Relaxed structures: Fm-3m MgSe(100) on I41/a BaWO4(112)

4 cells of MgSe(100) on 1 of BaWO4(112), with [01-1] along [11-1]; the film is strained by +2.9% and −3.6% in the plane and +0.3% along its normal. The learned potential PET-MAD placed the film on the substrate, for up to three pairs of terminations. DFT then relaxed up to 6 Å on each side of the interface, with the rest of the substrate held and the rest of the film rigid, and the same atoms of each slab alone.

The interface (12 Ba, 28 Mg, 48 O, 28 Se and 12 W atoms), relaxed in r2SCAN+rVV10:
128
Lattice="7.4277 0 0 0 7.9324 0 0 0 51.84" pbc="T T F"
O 0.768 6.299 6.764
O 4.788 6.53 7.56
O 2.677 0.56 7.785
O 5.346 1.484 8.101
W 4.262 0.067 8.388
Ba 4.354 4.049 8.435
W 0.541 5.858 8.412
Ba 0.523 1.808 8.504
O 6.94 4.368 8.47
O 2.139 5.38 9.087
O 7.337 7.299 9.302
O 2.757 2.469 10.042
O 4.187 7.617 10.144
O 6.998 2.504 10.906
O 4.807 4.383 11.077
O 0.027 5.342 11.579
Ba 2.673 5.97 11.738
W 2.684 2.002 11.762
W 6.388 3.934 11.778
Ba 6.376 7.89 11.776
O 1.617 0.581 11.91
O 4.275 1.574 12.448
O 2.043 3.406 12.658
O 4.874 6.358 13.395
O 6.298 3.557 13.515
O 1.701 6.51 14.252
O 6.897 0.409 14.463
O 2.138 1.423 14.944
W 1.074 0 15.132
Ba 4.788 1.983 15.132
Ba 1.074 3.966 15.132
W 4.788 5.949 15.132
O 3.724 4.526 15.32
O 6.393 5.54 15.801
O 4.161 7.372 16.012
O 6.992 2.392 16.748
O 0.989 7.523 16.869
O 3.819 2.543 17.605
O 1.587 4.375 17.816
O 4.256 5.389 18.297
Ba 3.192 0 18.485
W 6.906 1.983 18.485
W 3.192 3.966 18.485
Ba 6.906 5.949 18.485
O 5.842 0.56 18.673
O 1.083 1.574 19.154
O 6.279 3.406 19.365
O 1.682 6.358 20.102
O 3.106 3.557 20.222
O 5.937 6.51 20.959
O 3.715 0.41 21.246
O 6.361 1.423 21.688
Ba 1.587 2.003 21.822
Ba 5.276 3.964 21.799
W 1.592 5.986 21.85
W 5.328 7.912 21.881
O 0.541 4.558 22.062
O 3.198 5.591 22.506
O 0.968 7.415 22.726
O 3.625 2.589 23.546
O 5.283 7.482 23.606
O 0.716 2.55 24.29
O 5.87 4.542 24.327
O 1.117 5.441 24.905
W 0.014 4.036 25.011
W 3.84 2.037 25.224
Ba 3.715 5.881 25.211
Ba 0.188 0.124 25.254
O 5.548 1.709 25.416
O 2.894 0.532 25.493
O 3.345 3.392 26.322
O 7.167 3.732 26.705
Mg 3.214 3.601 28.364
Se 5.095 5.789 28.401
Se 1.436 5.796 28.474
Se 1.345 1.615 28.562
Se 5.105 1.648 28.641
Mg 6.949 3.693 28.636
Mg 6.938 7.642 28.93
Mg 3.235 7.711 28.853
Mg 1.382 1.734 31.288
Mg 5.079 1.745 31.314
Se 3.23 3.714 31.263
Se 6.951 3.733 31.314
Mg 1.408 5.676 31.274
Mg 5.067 5.666 31.303
Se 3.24 7.66 31.441
Se 6.948 7.643 31.458
Se 1.378 1.72 34.092
Se 5.092 1.72 34.092
Mg 3.235 3.703 34.092
Mg 6.949 3.703 34.092
Se 1.378 5.686 34.092
Se 5.092 5.686 34.092
Mg 3.235 7.669 34.092
Mg 6.949 7.669 34.092
Mg 1.378 1.72 36.826
Mg 5.092 1.72 36.826
Se 3.235 3.703 36.826
Se 6.949 3.703 36.826
Mg 1.378 5.686 36.826
Mg 5.092 5.686 36.826
Se 3.235 7.669 36.826
Se 6.949 7.669 36.826
Se 1.378 1.72 39.561
Se 5.092 1.72 39.561
Mg 3.235 3.703 39.561
Mg 6.949 3.703 39.561
Se 1.378 5.686 39.561
Se 5.092 5.686 39.561
Mg 3.235 7.669 39.561
Mg 6.949 7.669 39.561
Se 3.234 3.701 42.252
Se 6.948 3.701 42.252
Se 3.234 7.667 42.252
Se 6.948 7.667 42.252
Mg 1.379 1.721 42.36
Mg 5.092 1.721 42.36
Mg 1.379 5.688 42.36
Mg 5.092 5.688 42.36
Mg 3.237 3.697 44.884
Mg 6.951 3.697 44.884
Mg 3.237 7.663 44.884
Mg 6.951 7.663 44.884
Se 1.382 1.71 45.099
Se 5.096 1.71 45.099
Se 1.382 5.676 45.099
Se 5.096 5.676 45.099

The strained slab of Fm-3m MgSe(100) alone (28 Mg and 28 Se atoms), relaxed in r2SCAN+rVV10:
56
Lattice="7.4277 0 0 0 7.9324 0 0 0 30.24" pbc="T T F"
Se 1.377 1.733 6.821
Se 5.091 1.733 6.821
Se 1.377 5.699 6.821
Se 5.091 5.699 6.821
Mg 3.234 3.717 7.06
Mg 6.947 3.717 7.06
Mg 3.234 7.683 7.06
Mg 6.947 7.683 7.06
Mg 1.378 1.734 9.584
Mg 5.092 1.734 9.584
Mg 1.378 5.7 9.584
Mg 5.092 5.7 9.584
Se 3.235 3.717 9.68
Se 6.949 3.717 9.68
Se 3.235 7.684 9.68
Se 6.949 7.684 9.68
Se 1.379 1.735 12.385
Se 5.093 1.735 12.385
Mg 3.236 3.718 12.385
Mg 6.949 3.718 12.385
Se 1.379 5.701 12.385
Se 5.093 5.701 12.385
Mg 3.236 7.684 12.385
Mg 6.949 7.684 12.385
Mg 1.379 1.735 15.12
Mg 5.093 1.735 15.12
Se 3.236 3.718 15.12
Se 6.949 3.718 15.12
Mg 1.379 5.701 15.12
Mg 5.093 5.701 15.12
Se 3.236 7.684 15.12
Se 6.949 7.684 15.12
Se 1.379 1.735 17.855
Se 5.093 1.735 17.855
Mg 3.236 3.718 17.855
Mg 6.949 3.718 17.855
Se 1.379 5.701 17.855
Se 5.093 5.701 17.855
Mg 3.236 7.684 17.855
Mg 6.949 7.684 17.855
Se 3.234 3.716 20.546
Se 6.948 3.716 20.546
Se 3.234 7.682 20.546
Se 6.948 7.682 20.546
Mg 1.379 1.736 20.654
Mg 5.093 1.736 20.654
Mg 1.379 5.703 20.654
Mg 5.093 5.703 20.654
Mg 3.238 3.712 23.178
Mg 6.952 3.712 23.178
Mg 3.238 7.678 23.178
Mg 6.952 7.678 23.178
Se 1.383 1.725 23.393
Se 5.096 1.725 23.393
Se 1.383 5.691 23.393
Se 5.096 5.691 23.393
